Relaxed surfaces of TbCuW2O8 (P-1)

Miller indices refer to the conventional cell with roughly a = 7.1 Å, b = 7.3 Å, c = 7.3 Å, alpha = 114.4°, beta = 116.2°, gamma = 91.1°. A slab's termination, or an adsorbate's site, needn't be the most stable one. Unless it was free, the lattice is the bulk crystal's, which may come from another functional.

A (100) slab (4 Cu, 32 O, 4 Tb and 8 W atoms), relaxed in r2SCAN:
48
Lattice="7.2542 0 0 -3.0424 6.6774 0 0 0 27.2359" pbc="T T F"
O 1.736 0.688 7.754
O 0.07 4.774 8.322
O 4.625 5.009 8.318
O 2.767 3.098 8.612
Tb 0.6 2.535 8.798
W -1.108 6.08 8.946
O 5.533 2.499 9.052
W 4.217 3.604 9.494
Cu 1.337 5.787 9.516
O 0.366 0.55 9.874
O 2.99 0.263 10.24
O 2.87 5.169 10.443
O -1.829 4.918 10.614
O 0.938 3.23 10.874
O 3.651 2.902 11.22
W 4.049 6.491 11.495
O 5.776 0.904 11.904
Cu -0.703 4.045 11.957
W 2.12 4.016 12.083
O 1.232 0.248 12.54
Tb 3.457 0.916 12.465
O 1.033 5.385 12.514
O 3.655 5.091 12.807
O 2.163 2.818 13.416
O -1.163 3.81 13.82
O 4.599 1.537 14.429
O -0.033 1.243 14.722
O -0.232 6.38 14.696
Tb -2.457 5.712 14.771
W -1.12 2.612 15.153
Cu 1.703 2.583 15.278
O 2.478 5.724 15.332
W 4.205 0.137 15.741
O 4.603 3.726 16.016
O 0.062 3.398 16.362
O 2.829 1.71 16.622
O 5.385 1.459 16.793
O -1.99 6.365 16.996
O 0.634 6.078 17.362
Cu -0.337 0.841 17.72
W 4.037 3.024 17.742
O 2.721 4.129 18.184
W 2.108 0.548 18.29
Tb 0.4 4.093 18.438
O 5.487 3.53 18.624
O 3.629 1.619 18.918
O 0.93 1.854 18.914
O -0.736 5.94 19.482

A (10-1) slab (4 Cu, 32 O, 4 Tb and 8 W atoms), relaxed in r2SCAN:
48
Lattice="7.2542 0 0 -3.1271 6.9595 0 0 0 27.7662" pbc="T T F"
O 2.109 0.357 7.602
O 0.386 2.318 8.739
O 2.999 2.671 9.02
W 1.952 1.085 9.125
O -1.572 4.254 9.329
Tb 3.453 4.796 9.848
Cu 4.323 1.483 9.86
O -2.709 6.884 9.888
W -0.208 3.414 10.064
O 3.056 0.054 10.233
O 1.174 4.602 10.178
O 5.893 1.909 10.816
O 1.168 1.979 11.166
O 2.808 6.263 11.621
O 4.053 3.847 11.671
W 0.105 0.461 11.772
O -0.588 3.938 11.951
Tb 0.558 5.971 12.16
O -1.742 6.499 12.539
Cu 2.432 2.528 12.596
W 5.168 2.784 12.638
O 4.028 1.326 12.715
O -0.582 1.469 13.221
O 1.83 4.188 13.443
O 5.255 3.372 14.323
O 0.413 6.09 14.545
W 1.917 4.776 15.128
O 3.057 6.233 15.051
O 1.572 1.061 15.227
Cu 4.653 5.032 15.17
Tb 6.526 1.588 15.606
O 0.419 3.622 15.815
W 2.853 0.139 15.994
O 4.277 1.297 16.145
O 3.032 3.713 16.095
O -1.337 5.58 16.6
O 1.191 5.651 16.95
O -0.098 0.546 17.533
O 5.911 2.958 17.588
W 0.039 4.145 17.702
O 2.539 0.676 17.878
Tb 3.632 2.763 17.919
Cu 2.762 6.077 17.907
O 1.402 3.306 18.437
W -2.121 6.475 18.641
O 4.085 4.888 18.746
O -0.555 5.242 19.027
O 0.848 0.244 20.164

A (01-1) slab (4 Cu, 32 O, 4 Tb and 8 W atoms), relaxed in r2SCAN with the first 20 atoms held:
48
Lattice="6.9837 0 0 3.267 7.1871 0 0 0 26.97" pbc="T T F"
Tb 7.213 2.539 11.511
O 1.575 0.664 11.611
W 3.405 1.341 11.643
O 6.907 6.517 11.645
O 3.185 5.637 11.838
W 4.944 5.881 12.166
O 5.595 4.165 12.307
Cu 8.521 6.054 12.768
O 8.276 3.709 13.129
O 3.579 1.559 13.374
O 6.584 1.417 13.596
O 5.153 6.454 13.841
Cu 4.908 4.109 14.202
O 7.835 5.998 14.663
W 8.485 4.282 14.804
O 3.261 4.526 15.132
W 6.757 1.635 15.327
O 6.523 3.646 15.325
O 1.604 2.312 15.359
Tb 2.95 0.436 15.459
O 5.136 1.139 7.011
O 6.511 5.377 7.709
W 5.118 1.451 8.675
O 4.305 3.07 8.777
Cu 1.576 1.205 8.912
O 6.871 1.798 9.121
O 8.651 6.55 9.171
O 3.296 0.639 9.294
W 6.845 5.806 9.314
Tb 2.998 4.666 9.731
O 7.654 4.327 10.042
O 5.081 5.62 10.058
O 5.109 1.563 11.024
O 2.635 2.87 11.01
O 5.054 1.413 15.946
O 0.544 0.106 15.96
O 8.348 4.543 16.912
O 5.775 5.836 16.928
Tb 3.448 5.497 17.239
O 6.866 2.337 17.676
W 6.584 4.357 17.656
O 3.291 1.178 17.849
O 4.779 3.613 17.799
Cu 1.603 1.771 18.058
O 9.124 7.093 18.192
W 5.044 1.525 18.295
O 6.919 4.786 19.261
O 5.026 1.837 19.959

A (11-2) slab (6 Cu, 48 O, 6 Tb and 12 W atoms), relaxed in r2SCAN:
72
Lattice="8.0912 0 0 -0.4923 10.1184 0 0 0 28.1633" pbc="T T F"
O 2.969 3.318 7.575
O 1.562 6.053 8.772
O 2.259 1.032 8.988
W 2.814 2.773 9.17
O 0.632 8.628 9.581
O 4.611 2.388 9.679
O 1.009 3.36 9.698
O 3.15 4.431 10.247
W 1.234 5.278 10.248
Cu 7.521 7.314 10.225
O 7.405 5.418 10.33
Tb 5.857 0.669 10.441
O 3.29 9.58 10.476
W 1.44 9.888 10.502
O 0.098 0.771 10.558
Tb 5.356 4.31 10.804
O 6.768 2.686 11.192
O 6.107 8.525 11.224
O 2.233 1.759 11.478
O 1.811 6.388 11.626
Cu 2.873 7.999 11.683
W 0.421 2.303 11.755
O 0.892 4.027 12.169
O 1.099 9.393 12.22
O 5.353 6.074 12.368
O 5.283 0.856 12.484
O 4.507 3.659 12.869
W 6.025 7.767 12.85
Cu 3.023 2.346 13.285
O 7.699 7.296 13.303
O 4.117 8.351 13.315
O 0.099 1.582 13.361
Tb 1.079 5.566 13.801
O 6.955 4.509 13.98
O 6.279 9.316 13.957
W 4.933 0.163 14.079
W 5.183 4.829 14.084
O 3.161 0.484 14.184
O 3.345 5.795 14.206
Tb 0.454 9.545 14.363
O 1.925 3.41 14.802
O 5.506 6.759 14.849
Cu 7.093 2.647 14.879
O 1.924 7.815 14.861
O 5.609 1.334 15.295
W 3.599 7.344 15.313
O 4.833 4.136 15.679
O 4.27 9.037 15.795
O 0.434 5.717 15.944
O 1.133 0.965 15.994
W 1.604 2.689 16.408
Cu 6.75 7.112 16.48
O -0.279 8.723 16.538
O 7.883 3.233 16.686
O 3.517 6.586 16.939
O 3.348 2.307 16.971
Tb 4.76 0.682 17.359
O 1.927 4.222 17.606
Tb 4.259 4.323 17.722
W 0.092 5.223 17.661
O 6.334 5.531 17.687
O 2.218 9.692 17.834
O 6.966 0.561 17.916
Cu 2.102 7.797 17.938
W 0.298 9.832 17.916
O 1.016 1.632 18.465
O 5.505 2.604 18.484
O 0.9 6.482 18.582
W 7.302 2.22 18.993
O 7.857 3.96 19.175
O -0.029 9.057 19.391
O 7.147 1.675 20.588
